Relaxed structures: AuGa2 with Cu on 2 of 7 Au sites

The cell and atoms relaxed within their starting symmetry. The learned potential PET-MAD chose the sites of any additives.

The crystal (Au5Cu2Ga14), relaxed in r2SCAN:
{"group": "P-1", "cell": {"a": 7.335, "b": 7.35, "c": 7.352, "alpha": 99.58, "beta": 99.59, "gamma": 99.36}, "sites": [["Au", "1c", 0, 0.5, 0], ["Au", "2i", 0.1469, 0.077, 0.2923], ["Au", "2i", 0.4318, 0.214, 0.8556], ["Cu", "2i", 0.2836, 0.6369, 0.5694], ["Ga", "2i", 0.032, 0.4021, 0.3349], ["Ga", "2i", 0.1058, 0.1747, 0.9618], ["Ga", "2i", 0.1838, 0.9477, 0.6077], ["Ga", "2i", 0.2495, 0.7447, 0.265], ["Ga", "2i", 0.3199, 0.5396, 0.8785], ["Ga", "2i", 0.4043, 0.3361, 0.5342], ["Ga", "2i", 0.477, 0.1212, 0.1909]]}
